Relaxed surfaces of CsMg3Li3Bi2Se2 (I-4m2)

Miller indices refer to the conventional cell with roughly a = 4.6 Å, c = 27.2 Å. A slab's termination, or an adsorbate's site, needn't be the most stable one. Unless it was free, the lattice is the bulk crystal's, which may come from another functional.

A (001) slab (4 Bi, 2 Cs, 6 Li, 6 Mg and 4 Se atoms), relaxed in r2SCAN+rVV10:
22
Lattice="6.4879 0 0 0 6.4879 0 0 0 30.3025" pbc="T T F"
Cs 1.622 1.622 8.655
Se 4.866 1.622 10.376
Se 1.622 4.866 10.385
Mg 3.282 3.277 11.737
Li 6.457 3.273 11.655
Li 3.275 6.459 11.655
Mg 6.45 6.455 11.737
Bi 1.622 1.622 13.39
Bi 4.866 4.866 13.469
Li 0.011 0 15.151
Mg 3.217 0 15.151
Mg 0.027 3.244 15.151
Li 3.233 3.244 15.151
Bi 4.866 1.622 16.833
Bi 1.622 4.866 16.913
Li 3.275 0.029 18.648
Mg 6.45 0.033 18.566
Mg 3.282 3.211 18.566
Li 6.457 3.215 18.648
Se 1.622 1.622 19.918
Se 4.866 4.866 19.927
Cs 1.622 4.866 21.647

A (001) slab (2 Bi, 1 Cs, 3 Li, 3 Mg and 2 Se atoms), relaxed in r2SCAN+rVV10 with the first 5 atoms held:
11
Lattice="4.5877 0 0 0 4.5877 0 0 0 28.1099" pbc="T T F"
Mg 0 0 12.959
Li 2.294 2.294 12.959
Bi 0 2.294 14.68
Mg 2.294 2.294 16.371
Li 0 0 16.454
Se 0 2.294 8.307
Li 0 0 9.201
Mg 2.294 2.294 9.42
Bi 2.294 0 11.305
Se 2.294 0 17.892
Cs 0 2.294 19.587
